Relaxed point defects in Cu2MgSiSe3S (Pmn21)

Each is one defect in a periodic cell, named by the atoms that it adds and removes. Nearby atoms may have rearranged, and its site needn't be the most stable one. Unless it was free, the lattice is the bulk crystal's, which may come from another functional.

Se in place of one Mg atom (Cu16Mg7S8Se25Si8, charge +1, atomic moments summing to 0.8 μB), loosely relaxed in r2SCAN:
64
Lattice="7.8435 6.7287 -6.3954 7.8435 -6.7287 -6.3954 -7.8435 6.7287 -6.3954" pbc="T T T"
S 7.844 4.697 -17.022
Se 5.612 7.732 -16.878
Cu 5.967 5.502 -16.016
S 3.95 2.033 -13.826
S 11.737 2.034 -13.825
S 3.909 8.77 -13.815
Se 1.853 5.655 -13.625
Se 6 5.655 -13.617
Se 7.843 2.41 -13.488
Cu 2.059 1.229 -12.862
Cu 13.625 1.227 -12.857
Mg 3.936 4.279 -12.876
Cu 5.826 1.215 -12.833
Cu 9.86 1.215 -12.836
Si 7.843 4.584 -12.783
Cu 2.029 7.968 -12.833
Cu 5.794 7.975 -12.804
Si 0 11.311 -12.783
S 0.001 4.736 -10.66
S 7.843 -2.01 -10.577
S 7.844 4.711 -10.631
Se 2.239 1.002 -10.487
Se 5.809 1.077 -10.427
Se 9.883 1.075 -10.43
Se -2.054 7.801 -10.433
Se 2.06 7.798 -10.432
Se 5.733 7.792 -10.406
Se 3.902 -2.409 -10.288
Se 11.786 -2.408 -10.287
Se 3.908 4.321 -10.285
Se 0.012 2.529 -10.093
Mg 7.848 2.472 -9.671
Mg 0.004 9.179 -9.673
Cu 1.878 -1.227 -9.619
Cu 5.936 -1.235 -9.635
Cu 9.75 -1.238 -9.635
Si 3.992 2.153 -9.567
Si 11.699 2.151 -9.567
Cu -1.861 5.505 -9.627
Cu 1.864 5.499 -9.625
Cu 5.955 5.481 -9.635
Si -3.894 8.869 -9.579
Si 3.897 8.87 -9.577
S 3.933 2.038 -7.42
Se 1.84 -1.07 -7.221
Se 5.987 -1.074 -7.23
Se -6.006 5.648 -7.236
Se -1.828 5.625 -7.213
Se 1.825 5.623 -7.211
Se 6.003 5.646 -7.233
Se 7.842 -4.355 -7.142
Se 7.843 2.409 -7.09
Se -0.006 2.351 -6.903
Mg 3.904 -2.448 -6.479
Si 7.842 -2.167 -6.507
Mg -3.927 4.297 -6.479
Mg 3.924 4.294 -6.478
Cu 5.814 1.239 -6.439
Cu 2.04 1.258 -6.416
Si -0.002 4.555 -6.331
Se 2.115 1.064 -4.015
Se 3.938 -2.408 -3.889
Mg 0.004 2.426 -3.352
Cu 1.891 -1.248 -3.242

Se in place of one Mg atom (Cu16Mg7S8Se25Si8, charge -1, atomic moments summing to 0.8 μB), relaxed in r2SCAN:
64
Lattice="7.8435 6.7287 -6.3954 7.8435 -6.7287 -6.3954 -7.8435 6.7287 -6.3954" pbc="T T T"
S 7.845 4.645 -17.008
Se 5.791 7.791 -16.798
Cu 5.952 5.515 -16.061
Si 3.964 8.799 -16.022
S 3.91 2.034 -13.822
S 11.785 2.035 -13.823
Se 1.879 5.652 -13.768
S 3.934 8.765 -13.843
Se 5.996 5.582 -13.637
Se 7.846 2.372 -13.535
Mg 3.888 4.273 -12.878
Cu 2.064 1.221 -12.774
Cu 13.631 1.219 -12.776
Cu 5.797 1.275 -12.813
Cu 9.897 1.277 -12.815
Si 7.846 4.533 -12.795
Cu 2.086 7.912 -12.835
Cu 5.727 7.852 -12.794
Si 0.002 11.279 -12.763
S 0.002 5.321 -10.915
S 7.845 -2.049 -10.75
S 7.847 4.678 -10.64
Se 2.062 1.063 -10.401
Se 5.807 1.107 -10.423
Se 9.887 1.108 -10.424
Se -2.136 7.76 -10.414
Se 2.143 7.758 -10.416
Se 5.799 7.797 -10.385
Se 3.912 -2.425 -10.315
Se 11.778 -2.425 -10.314
Se 3.922 4.281 -10.304
Cu 5.979 -1.245 -9.774
Cu 9.709 -1.244 -9.774
Cu 1.895 -1.212 -9.665
Mg 0.004 9.091 -9.745
Si 3.888 2.072 -9.625
Mg 7.847 2.458 -9.628
Cu -1.837 5.307 -9.573
Cu 1.839 5.298 -9.571
Cu 5.954 5.457 -9.638
Si 3.946 8.874 -9.584
Se 0.001 3.491 -8.984
Se 5.967 -1.078 -7.373
S 3.917 2.037 -7.446
Se 1.853 -1.148 -7.241
Se -6.02 5.636 -7.227
Se 6.025 5.635 -7.229
Se -1.902 5.689 -7.172
Se 1.906 5.689 -7.168
Se 7.847 -4.296 -7.051
Se 7.847 2.365 -7.048
Se 0.006 2.173 -6.862
Si 0.001 4.487 -6.586
Mg 3.959 -2.457 -6.48
Si 7.845 -2.073 -6.528
Mg -3.948 4.275 -6.494
Mg 3.952 4.277 -6.493
Cu 2.13 1.123 -6.397
Cu 5.768 1.182 -6.44
Se 2.052 1.066 -3.989
Se 3.927 -2.449 -3.906
Mg 0.005 2.517 -3.254
Cu 1.895 -1.272 -3.239
Si 3.904 2.146 -3.187

Se in place of one Mg atom (Cu16Mg7S8Se25Si8, charge -3, atomic moments summing to 0.7 μB), loosely relaxed in r2SCAN:
64
Lattice="7.8435 6.7287 -6.3954 7.8435 -6.7287 -6.3954 -7.8435 6.7287 -6.3954" pbc="T T T"
S 7.845 4.689 -17.033
Se 5.767 7.781 -16.868
Cu 5.931 5.519 -16.094
S 3.949 8.789 -13.87
S 3.94 2.097 -13.796
S 11.742 2.094 -13.807
Se 1.899 5.701 -13.793
Se 5.982 5.597 -13.662
Se 7.84 2.397 -13.496
Mg 3.874 4.33 -12.877
Cu 5.793 1.241 -12.811
Cu 9.885 1.219 -12.84
Cu 2.047 1.262 -12.832
Cu 13.639 1.269 -12.848
Si 7.846 4.571 -12.815
Cu 5.665 7.839 -12.772
Cu 2.092 7.97 -12.836
Si -0.001 11.302 -12.785
S 0.048 5.395 -10.989
S 7.859 -1.904 -10.738
S 7.843 4.717 -10.651
Se 2.085 1.056 -10.453
Se 5.814 1.119 -10.421
Se 9.887 1.136 -10.438
Se -2.053 7.811 -10.396
Se 2.067 7.85 -10.423
Se 3.935 -2.397 -10.335
Se 11.779 -2.426 -10.337
Se 3.892 4.285 -10.307
Se 5.65 7.76 -10.31
Cu 5.979 -1.241 -9.757
Cu 9.749 -1.225 -9.774
Cu 1.92 -1.213 -9.705
Si 11.816 2.086 -9.659
Mg 7.848 2.484 -9.655
Mg 0.005 9.166 -9.709
Si 3.892 2.079 -9.649
Cu -1.669 5.005 -9.581
Cu 5.927 5.44 -9.625
Si -3.853 8.879 -9.56
Si 3.854 8.904 -9.571
Cu 1.668 4.752 -9.544
Se -0.088 3.321 -8.756
S 3.918 2.048 -7.465
Se 5.96 -1.038 -7.382
Se 1.869 -1.14 -7.269
Se 7.848 -4.243 -7.194
Se -6.011 5.649 -7.231
Se 6.007 5.648 -7.229
Se -1.892 5.698 -7.202
Se 1.869 5.661 -7.227
Se 7.841 2.396 -7.076
Si -0.018 4.346 -6.624
Mg 3.974 -2.408 -6.482
Si 7.856 -2.032 -6.546
Mg -3.898 4.305 -6.519
Mg 3.891 4.297 -6.523
Cu 2.194 1.099 -6.384
Cu 5.764 1.216 -6.417
Se 0.016 2.051 -6.125
Se 3.967 -2.434 -3.915
Se 2.194 1.021 -3.911
Mg 0.002 2.526 -3.499
Cu 1.926 -1.299 -3.236

Cu in place of one S atom (Cu17Mg8S7Se24Si8, charge -1), relaxed in r2SCAN:
64
Lattice="7.8435 6.7287 -6.3954 7.8435 -6.7287 -6.3954 -7.8435 6.7287 -6.3954" pbc="T T T"
S 7.845 4.674 -17.032
Se 5.889 7.918 -16.803
Cu 5.998 5.585 -16.051
Si 3.989 8.912 -15.99
S 3.914 2.036 -13.819
S 11.781 2.037 -13.818
Se 1.864 5.565 -13.768
S 3.909 8.717 -13.835
Se 5.992 5.626 -13.626
Se 7.846 2.413 -13.521
Cu 2.033 7.813 -12.85
Cu 5.795 7.942 -12.854
Cu 2.022 1.203 -12.831
Cu 13.67 1.202 -12.828
Cu 5.802 1.339 -12.804
Cu 9.892 1.345 -12.801
Mg 3.878 4.29 -12.819
Si 7.846 4.582 -12.796
Si 0.003 11.264 -12.788
Cu 0.016 5.017 -10.974
S 7.848 4.702 -10.632
S 7.844 -2.071 -10.513
Se 5.684 7.753 -10.461
Se 5.729 1.147 -10.421
Se 9.962 1.15 -10.418
Se 1.958 1.191 -10.41
Se -2.046 7.727 -10.404
Se 2.048 7.725 -10.401
Se 3.841 -2.428 -10.315
Se 11.849 -2.428 -10.316
Se 3.751 4.37 -10.219
Cu 5.871 -1.217 -9.743
Cu 9.817 -1.214 -9.743
Cu 1.849 -1.14 -9.655
Mg 7.844 2.456 -9.651
Cu 5.891 5.414 -9.676
Mg 0.002 9.137 -9.725
Si 3.861 2.183 -9.597
Mg 0 2.952 -9.609
Si -3.879 8.859 -9.581
Si 3.883 8.859 -9.58
Cu -1.276 5.695 -9.216
Cu 1.264 5.711 -9.197
Se 7.845 -4.54 -7.374
Se 5.983 -1.163 -7.373
S 3.94 1.987 -7.442
Se 1.857 -1.102 -7.23
Se -6.002 5.597 -7.247
Se 6.009 5.598 -7.247
Se 7.847 2.346 -7.069
Se 0.003 2.416 -7.03
Se -1.878 5.667 -6.969
Se 1.885 5.669 -6.959
Si 7.844 -2.394 -6.607
Cu 5.815 1.087 -6.458
Cu 2.054 1.215 -6.46
Mg -3.963 4.214 -6.487
Mg 3.971 4.212 -6.488
Mg 3.97 -2.438 -6.423
Si 0.003 4.576 -6.252
Se 2.164 1.024 -4.067
Se 4.103 -2.356 -3.821
Mg 0.003 2.308 -3.504
Cu 1.961 -1.314 -3.281

Cu in place of one Se atom (Cu17Mg8S8Se23Si8, charge +1), relaxed in r2SCAN:
64
Lattice="7.8435 6.7287 -6.3954 7.8435 -6.7287 -6.3954 -7.8435 6.7287 -6.3954" pbc="T T T"
S 7.843 4.675 -17.033
Se 5.817 7.869 -16.757
Cu 5.97 5.535 -16.081
Si 3.925 8.901 -15.983
S 3.927 2.027 -13.817
S 11.76 2.026 -13.816
S 3.921 8.828 -13.813
Se 6.034 5.638 -13.664
Se 1.835 5.661 -13.601
Se 7.841 2.38 -13.484
Mg 3.905 4.291 -12.883
Cu 5.804 1.184 -12.838
Cu 9.879 1.186 -12.839
Cu 2.038 1.263 -12.787
Cu 13.648 1.261 -12.786
Si 7.843 4.552 -12.759
Cu 5.599 7.783 -12.763
Cu 2.055 7.978 -12.821
Si 0 4.584 -12.742
S 7.844 -1.989 -10.624
S 0 4.694 -10.588
S 7.844 4.683 -10.616
Se 2.027 1.14 -10.362
Se 5.736 1.067 -10.423
Se 9.949 1.069 -10.424
Se -2.1 7.795 -10.417
Se 2.102 7.794 -10.418
Se 5.813 7.856 -10.411
Se 3.914 -2.38 -10.269
Se 11.772 -2.381 -10.269
Se 3.941 4.346 -10.298
Cu 1.873 -1.192 -9.685
Mg 7.843 2.411 -9.686
Mg 0.001 9.148 -9.69
Cu 5.965 -1.239 -9.613
Cu 9.722 -1.237 -9.612
Si 3.919 2.173 -9.588
Cu -1.89 5.475 -9.614
Cu 1.891 5.477 -9.614
Cu 5.972 5.52 -9.631
Si -3.914 8.9 -9.578
Si 3.915 8.901 -9.577
Mg 0 2.518 -9.435
S 3.922 2.1 -7.418
Se 1.81 -1.093 -7.268
Se 6.007 -1.069 -7.206
Se -1.808 5.596 -7.223
Se 1.809 5.597 -7.223
Se -6.013 5.683 -7.222
Se 6.013 5.683 -7.225
Se 7.842 2.403 -7.095
Se 7.843 -4.316 -7.047
Cu 0.002 2.168 -6.633
Mg 3.938 -2.44 -6.486
Mg -3.934 4.352 -6.461
Mg 3.934 4.353 -6.462
Cu 2.246 1.053 -6.367
Cu 5.786 1.248 -6.424
Si 0.001 4.436 -6.387
Si 7.843 4.585 -6.396
Se 2.031 1.127 -4.016
Se 3.903 -2.384 -3.901
Cu 1.872 -1.209 -3.233
Mg 0.001 2.546 -3.202

Cu in place of one Se atom (Cu17Mg8S8Se23Si8, charge -1), loosely relaxed in r2SCAN:
64
Lattice="7.8435 6.7287 -6.3954 7.8435 -6.7287 -6.3954 -7.8435 6.7287 -6.3954" pbc="T T T"
S 7.853 4.676 -17.04
Se 5.755 7.794 -16.83
Cu 5.948 5.456 -16.075
S 3.915 2.097 -13.87
S 11.824 2.163 -13.885
S 3.843 8.798 -13.878
Se 5.959 5.505 -13.659
Se 1.816 5.671 -13.63
Se 7.972 2.359 -13.475
Cu 10.1 0.786 -13.333
Cu 13.614 1.204 -12.853
Cu 5.811 1.257 -12.916
Cu 5.596 7.765 -12.872
Cu 1.979 7.971 -12.871
Cu 2.09 1.223 -12.834
Mg 3.837 4.292 -12.819
Si 7.866 4.555 -12.797
Si -0.032 4.64 -12.735
Se 9.929 1.011 -10.596
S 7.817 4.677 -10.633
S 0.006 4.802 -10.618
S 7.806 -2.275 -10.46
Se 5.717 1.138 -10.451
Se -2.122 7.845 -10.455
Se 5.727 7.8 -10.465
Se 11.738 -2.352 -10.398
Se 3.91 -2.333 -10.388
Se 2.078 1.127 -10.413
Se 2.102 7.863 -10.446
Se 3.833 4.415 -10.222
Mg -0.03 2.525 -9.753
Cu 5.934 -1.207 -9.675
Mg 7.879 2.388 -9.747
Mg -0.03 9.157 -9.659
Cu 9.677 -1.278 -9.642
Cu 1.867 -1.185 -9.622
Si 11.719 2.095 -9.646
Cu -1.912 5.533 -9.579
Cu 5.941 5.503 -9.626
Si 3.939 8.971 -9.647
Si 3.895 2.218 -9.537
Cu 2.441 5.977 -8.915
S 3.86 2.23 -7.393
Se 5.983 -1.02 -7.25
Cu 0.716 5.73 -7.271
Se 1.813 -0.985 -7.211
Se -0.267 2.205 -7.203
Se -5.984 5.645 -7.226
Se 5.944 5.64 -7.22
Se -1.642 5.73 -7.231
Se 7.798 2.421 -7.144
Se 7.841 -4.313 -6.938
Mg 3.365 4.678 -6.689
Mg -3.719 4.37 -6.611
Mg 3.896 -2.337 -6.491
Cu 5.716 1.301 -6.461
Cu 1.897 1.499 -6.385
Si 7.817 4.592 -6.412
Si 0.811 3.846 -5.997
Se 2.055 1.067 -4.008
Se 3.913 -2.43 -3.909
Cu 1.866 -1.272 -3.238
Si 3.895 2.225 -3.242
Mg -0.042 2.273 -3.079

Cu in place of one Se atom (Cu17Mg8S8Se23Si8, charge -3), loosely relaxed in r2SCAN:
64
Lattice="7.8435 6.7287 -6.3954 7.8435 -6.7287 -6.3954 -7.8435 6.7287 -6.3954" pbc="T T T"
S 7.841 4.602 -17.023
Se 5.824 7.781 -16.797
Cu 5.936 5.387 -15.988
Se 7.725 1.295 -13.876
S 3.86 2.075 -13.876
S 3.991 8.511 -13.898
S 11.664 2.091 -13.795
Se 6.365 5.345 -13.612
Se 1.84 5.65 -13.635
Mg 4.079 4.348 -13.063
Cu 5.564 0.932 -12.889
Cu 5.943 7.693 -12.922
Cu 2.035 8.027 -12.887
Cu 13.552 1.239 -12.812
Cu 2.01 1.253 -12.834
Cu 9.484 2.377 -12.764
Si 0.012 4.604 -12.702
Si 8.436 4.411 -12.6
Se 9.93 1.077 -10.61
S 0.138 4.788 -10.553
Se 5.759 1.057 -10.463
Se 4.04 4.319 -10.484
S 7.878 4.817 -10.493
Se -2.195 7.77 -10.487
Se 2.142 7.799 -10.511
Se 11.718 -2.372 -10.425
S 7.709 -2.12 -10.447
Se 2.061 1.162 -10.417
Se 5.721 7.843 -10.432
Se 3.858 -2.378 -10.239
Mg 7.876 2.488 -9.824
Cu 9.657 -1.26 -9.67
Mg -0.037 9.015 -9.747
Cu 1.822 -1.155 -9.599
Si 11.768 2.071 -9.64
Si 3.959 2.204 -9.633
Mg 0 2.552 -9.555
Cu 5.947 5.575 -9.58
Si 3.883 8.912 -9.55
Cu 5.886 -1.204 -9.512
Cu -1.8 5.442 -9.514
Cu 2.356 5.585 -9.339
S 4 2.283 -7.484
Cu 1.28 6.126 -7.318
Se 2.007 -0.756 -7.223
Se 7.834 2.421 -7.186
Se -6.036 5.637 -7.157
Se 5.92 5.66 -7.187
Se 5.979 -1.072 -7.123
Se -2.226 5.314 -7.134
Se 7.787 -4.312 -7.02
Se -0.023 2.453 -7.01
Mg 3.355 4.676 -7.042
Mg 3.811 -2.383 -6.451
Cu 5.779 1.279 -6.479
Cu 2.111 1.528 -6.461
Mg -4.196 3.951 -6.39
Si 7.768 4.584 -6.396
Si -0.083 4.729 -6.274
Se 2.049 1.094 -4.039
Se 3.976 -2.449 -3.86
Cu 1.969 -1.245 -3.177
Si 3.872 2.21 -3.247
Mg -0.033 2.381 -3.217

Cu in place of one Se atom (Cu17Mg8S8Se23Si8, charge -2, atomic moments summing to 0.6 μB), loosely relaxed in r2SCAN:
64
Lattice="7.8435 6.7287 -6.3954 7.8435 -6.7287 -6.3954 -7.8435 6.7287 -6.3954" pbc="T T T"
S 7.848 4.609 -17
Se 5.801 7.77 -16.791
Cu 5.947 5.386 -15.963
S 3.864 2.095 -13.872
S 3.98 8.536 -13.87
Se 7.723 1.313 -13.848
S 11.661 2.066 -13.79
Se 1.849 5.628 -13.661
Se 6.353 5.349 -13.588
Mg 4.075 4.35 -12.991
Cu 5.557 0.959 -12.87
Cu 5.924 7.694 -12.909
Cu 2.032 7.954 -12.858
Cu 2.014 1.26 -12.845
Cu 13.56 1.254 -12.799
Cu 9.498 2.385 -12.766
Si 0.016 4.595 -12.738
Si 8.434 4.418 -12.594
S 7.758 -2.053 -10.573
Se 9.922 1.109 -10.589
S 0.09 4.756 -10.57
Se 5.756 1.076 -10.455
S 7.886 4.808 -10.486
Se -2.192 7.776 -10.488
Se 2.13 7.768 -10.461
Se 11.737 -2.367 -10.438
Se 2.075 1.151 -10.427
Se 4.019 4.346 -10.387
Se 5.741 7.85 -10.427
Se 3.863 -2.397 -10.242
Mg 7.87 2.495 -9.768
Cu 9.695 -1.226 -9.719
Mg -0.046 9.021 -9.737
Cu 1.835 -1.158 -9.587
Cu 5.915 -1.221 -9.566
Si 11.765 2.085 -9.618
Si 3.951 2.197 -9.609
Mg -0.011 2.495 -9.61
Cu -1.841 5.466 -9.558
Cu 5.985 5.593 -9.566
Cu 2.111 5.47 -9.492
Si 3.895 8.895 -9.543
S 3.996 2.281 -7.462
Cu 1.299 6.18 -7.328
Se 5.988 -1.082 -7.165
Se 2.011 -0.757 -7.213
Se -2.174 5.343 -7.168
Se 5.92 5.668 -7.176
Se 7.786 -4.316 -7.051
Se -0.007 2.426 -7.051
Se 7.845 2.41 -7.141
Se -6.039 5.638 -7.146
Mg 3.4 4.646 -6.932
Mg 3.818 -2.391 -6.45
Cu 5.779 1.254 -6.481
Cu 2.122 1.516 -6.439
Mg -4.16 3.99 -6.4
Si 7.769 4.577 -6.371
Si -0.071 4.67 -6.385
Se 2.04 1.109 -4.028
Se 3.963 -2.441 -3.855
Mg -0.024 2.451 -3.254
Cu 1.962 -1.224 -3.162
Si 3.871 2.214 -3.248

Cu in place of one Mg atom (Cu17Mg7S8Se24Si8, charge -1), relaxed in r2SCAN:
64
Lattice="7.8435 6.7287 -6.3954 7.8435 -6.7287 -6.3954 -7.8435 6.7287 -6.3954" pbc="T T T"
S 7.844 4.68 -17.036
Se 5.871 7.879 -16.802
Cu 5.968 5.565 -16.065
Si 3.984 8.868 -16.008
S 3.919 2.038 -13.842
S 11.771 2.037 -13.842
S 3.93 8.764 -13.845
Se 1.83 5.627 -13.63
Se 6.006 5.648 -13.638
Se 7.844 2.396 -13.503
Mg 3.92 4.289 -12.884
Cu 2.049 7.946 -12.859
Cu 5.839 7.991 -12.863
Cu 2.046 1.243 -12.809
Cu 5.796 1.219 -12.844
Cu 9.893 1.221 -12.846
Cu 13.643 1.241 -12.807
Si 0 4.532 -12.751
Si 7.843 4.576 -12.799
S 7.845 -2.048 -10.665
S 0 4.554 -10.612
S 7.845 4.673 -10.638
Se 5.757 7.813 -10.452
Se 1.975 1.149 -10.409
Se 5.726 1.074 -10.437
Se 9.957 1.074 -10.439
Se -2.074 7.8 -10.443
Se 2.077 7.799 -10.445
Se 3.909 -2.396 -10.306
Se 11.778 -2.399 -10.306
Se 3.923 4.329 -10.304
Cu 1.874 -1.162 -9.668
Cu 5.967 -1.246 -9.653
Cu 9.721 -1.244 -9.651
Mg 7.843 2.408 -9.711
Cu 0.001 2.473 -9.653
Cu -1.845 5.472 -9.673
Cu 1.844 5.474 -9.671
Mg 0.002 9.16 -9.698
Si 3.858 2.142 -9.611
Cu 5.964 5.496 -9.648
Si 3.916 8.881 -9.604
S 3.916 2.035 -7.449
Se -1.839 5.646 -7.256
Se 1.839 5.646 -7.254
Se 1.837 -1.081 -7.241
Se 6.013 -1.102 -7.237
Se 0 2.405 -7.211
Se -6.003 5.647 -7.235
Se 6.004 5.647 -7.237
Se 7.844 -4.348 -7.141
Se 7.844 2.395 -7.118
Mg 3.924 -2.44 -6.489
Cu 5.796 1.215 -6.462
Cu 2.006 1.263 -6.469
Mg -3.909 4.285 -6.505
Mg 3.91 4.285 -6.505
Si -0.001 4.54 -6.435
Si 7.844 4.571 -6.4
Se 2.083 1.085 -4.058
Se 3.92 -2.402 -3.908
Cu 1.881 -1.231 -3.251
Mg 0 2.443 -3.314
Si 3.928 2.15 -3.209

Cu in place of one Si atom (Cu17Mg8S8Se24Si7, charge -3), relaxed in r2SCAN:
64
Lattice="7.8435 6.7287 -6.3954 7.8435 -6.7287 -6.3954 -7.8435 6.7287 -6.3954" pbc="T T T"
S 7.843 4.669 -17.043
Se 5.767 7.828 -16.833
Cu 5.953 5.492 -16.067
S 3.881 2.08 -13.847
S 11.804 2.079 -13.847
S 3.928 8.781 -13.83
Se 5.995 5.58 -13.652
Se 1.851 5.676 -13.521
Se 7.843 2.345 -13.43
Cu 5.727 1.166 -12.864
Cu 9.958 1.165 -12.864
Mg 3.918 4.283 -12.873
Cu 5.827 7.923 -12.891
Cu 2.023 1.226 -12.845
Cu 13.663 1.224 -12.845
Si 7.843 4.533 -12.798
Cu 2.04 8.023 -12.831
Si -0.001 4.565 -12.731
S -0.002 4.672 -10.587
S 7.842 4.673 -10.634
S 7.843 -1.971 -10.451
Se 5.751 7.812 -10.453
Se 2.076 1.1 -10.438
Se 5.734 1.053 -10.429
Se 9.949 1.053 -10.429
Se -2.074 7.857 -10.431
Se 2.073 7.857 -10.434
Se 3.941 -2.382 -10.302
Se 11.743 -2.382 -10.304
Se 3.923 4.327 -10.311
Mg 7.842 2.387 -9.75
Cu 1.888 -1.234 -9.67
Si 3.93 2.158 -9.588
Si 11.756 2.156 -9.588
Cu -1.891 5.524 -9.603
Cu 1.884 5.53 -9.6
Cu 5.958 5.508 -9.643
Si 3.932 8.906 -9.601
Mg 0 9.166 -9.615
Cu 5.978 -1.242 -9.51
Cu 9.708 -1.242 -9.51
Mg 0 2.438 -9.527
S 3.916 2.052 -7.434
Se 1.845 -1.147 -7.254
Se -1.895 5.681 -7.263
Se 1.891 5.679 -7.26
Se -5.999 5.632 -7.228
Se 5.998 5.632 -7.228
Se 7.842 -4.32 -7.121
Se 5.989 -1.052 -7.127
Se -0.002 2.279 -7.078
Se 7.843 2.411 -7.149
Mg 3.923 -2.446 -6.479
Cu 2.016 1.198 -6.496
Mg -3.805 4.346 -6.521
Mg 3.804 4.346 -6.522
Cu 5.803 1.292 -6.432
Si 7.843 4.576 -6.413
Cu -0.004 4.535 -6.279
Se 2.09 1.084 -4.059
Se 3.915 -2.404 -3.917
Mg -0.001 2.539 -3.378
Cu 1.881 -1.218 -3.247
Si 3.91 2.177 -3.206

Cu in place of one Si atom (Cu17Mg8S8Se24Si7, charge -2, atomic moments summing to 0.8 μB), relaxed in r2SCAN:
64
Lattice="7.8435 6.7287 -6.3954 7.8435 -6.7287 -6.3954 -7.8435 6.7287 -6.3954" pbc="T T T"
S 7.843 4.674 -17.041
Se 5.765 7.821 -16.832
Cu 5.954 5.491 -16.064
Si 3.92 8.884 -15.983
S 3.888 2.067 -13.845
S 11.8 2.07 -13.846
S 3.934 8.781 -13.828
Se 5.99 5.584 -13.648
Se 1.851 5.675 -13.531
Se 7.844 2.364 -13.439
Cu 5.741 1.178 -12.87
Cu 9.947 1.181 -12.869
Mg 3.915 4.281 -12.872
Cu 5.829 7.916 -12.884
Cu 2.024 1.227 -12.844
Cu 13.661 1.226 -12.843
Si 7.842 4.548 -12.795
Cu 2.044 8.02 -12.831
Si -0.001 4.574 -12.744
S -0.001 4.675 -10.595
S 7.842 4.674 -10.633
S 7.845 -2 -10.437
Se 2.077 1.093 -10.437
Se 5.735 1.063 -10.431
Se 9.949 1.063 -10.431
Se -2.076 7.848 -10.432
Se 2.074 7.848 -10.433
Se 5.752 7.809 -10.448
Se 3.941 -2.384 -10.306
Se 11.744 -2.384 -10.305
Se 3.923 4.329 -10.304
Cu 1.888 -1.236 -9.667
Mg 7.843 2.397 -9.735
Si 3.921 2.156 -9.586
Mg -0.001 2.429 -9.554
Cu -1.89 5.514 -9.611
Cu 1.884 5.518 -9.606
Cu 5.962 5.506 -9.643
Si 3.931 8.901 -9.603
Mg 0 9.17 -9.626
Cu 5.968 -1.237 -9.529
Cu 9.719 -1.235 -9.525
S 3.908 2.053 -7.432
Se 1.849 -1.141 -7.251
Se -1.842 5.698 -7.276
Se 1.84 5.703 -7.27
Se -5.99 5.634 -7.228
Se 5.988 5.634 -7.228
Se 7.842 -4.318 -7.102
Se 5.991 -1.054 -7.139
Se -0.006 2.293 -7.087
Se 7.842 2.41 -7.137
Mg 3.925 -2.446 -6.478
Cu 2.009 1.194 -6.488
Mg -3.801 4.341 -6.52
Mg 3.798 4.344 -6.52
Cu 5.797 1.289 -6.435
Si 7.843 4.578 -6.409
Cu -0.002 4.543 -6.265
Se 2.089 1.081 -4.053
Se 3.915 -2.401 -3.91
Mg -0.001 2.505 -3.339
Cu 1.878 -1.221 -3.246
Si 3.91 2.172 -3.207

Mg in place of one S atom (Cu16Mg9S7Se24Si8, charge +2), relaxed in r2SCAN:
64
Lattice="7.8435 6.7287 -6.3954 7.8435 -6.7287 -6.3954 -7.8435 6.7287 -6.3954" pbc="T T T"
S 7.846 4.741 -17.056
Se 5.714 7.767 -16.86
Cu 5.974 5.485 -16.021
S 3.935 1.991 -13.832
S 11.759 1.993 -13.832
S 3.924 8.76 -13.827
Se 1.825 5.599 -13.674
Se 6.015 5.657 -13.629
Se 7.846 2.414 -13.492
Mg 3.923 4.285 -12.99
Cu 2.047 1.187 -12.871
Cu 13.647 1.183 -12.874
Cu 2.037 7.876 -12.907
Cu 5.823 1.292 -12.795
Cu 9.872 1.296 -12.794
Si 7.846 4.59 -12.776
Cu 5.809 7.961 -12.843
Si 0.003 4.572 -12.669
S 7.844 -2.109 -10.657
S 7.845 4.688 -10.622
Se 2.132 1.04 -10.463
Se -2.029 7.794 -10.473
Se 2.035 7.798 -10.473
Se 5.791 1.046 -10.412
Se 9.898 1.044 -10.411
Se 3.977 4.251 -10.39
Se 5.767 7.798 -10.443
Se 3.882 -2.441 -10.29
Se 11.806 -2.445 -10.284
Mg 0.005 5.757 -10.206
Cu 5.948 -1.285 -9.697
Cu 9.738 -1.287 -9.693
Mg 0.001 2.227 -9.744
Mg 7.845 2.441 -9.653
Cu 5.944 5.494 -9.663
Mg 0.001 9.289 -9.654
Cu 1.873 -1.241 -9.624
Si 3.949 2.096 -9.573
Si 11.741 2.095 -9.575
Si -3.944 8.85 -9.572
Si 3.949 8.856 -9.572
Cu -2.478 5.681 -9.389
Cu 2.493 5.695 -9.383
S 3.926 2.032 -7.43
Se 6.026 -1.129 -7.281
Se -5.998 5.624 -7.26
Se 6.003 5.622 -7.262
Se 1.833 -1.07 -7.232
Se 0.003 2.368 -7.175
Se 7.846 2.374 -7.072
Se -1.834 5.669 -7.15
Se 1.843 5.67 -7.144
Se 7.847 -4.351 -6.998
Mg 3.926 -2.44 -6.597
Cu 5.812 1.146 -6.51
Mg -3.953 4.267 -6.477
Mg 3.959 4.266 -6.472
Cu 2.04 1.235 -6.448
Si 0.004 4.499 -6.398
Si 7.846 4.562 -6.417
Se 3.867 -2.48 -3.997
Se 2.078 1.07 -4.048
Cu 1.902 -1.234 -3.266
Mg 0.001 2.409 -3.194
